Relaxed structures from a DFT study of the gas-phase silylation CuCl + SiH4 → Cu(SiH3) + HCl

They can include metastable forms and fragments. Learned potentials proposed many of the starting structures.

The reactants' complex (1 Cl, 1 Cu, 4 H and 1 Si atoms, singlet), relaxed in ωB97X-D3(BJ):
7
pbc="F F F"
Cu 0.141 -0.546 -1.35
Cl -0.532 -0.754 -3.319
Si 0.026 0.299 0.948
H 0.933 -0.598 0.038
H -1.161 0.859 0.253
H 0.953 1.359 1.391
H -0.359 -0.619 2.039
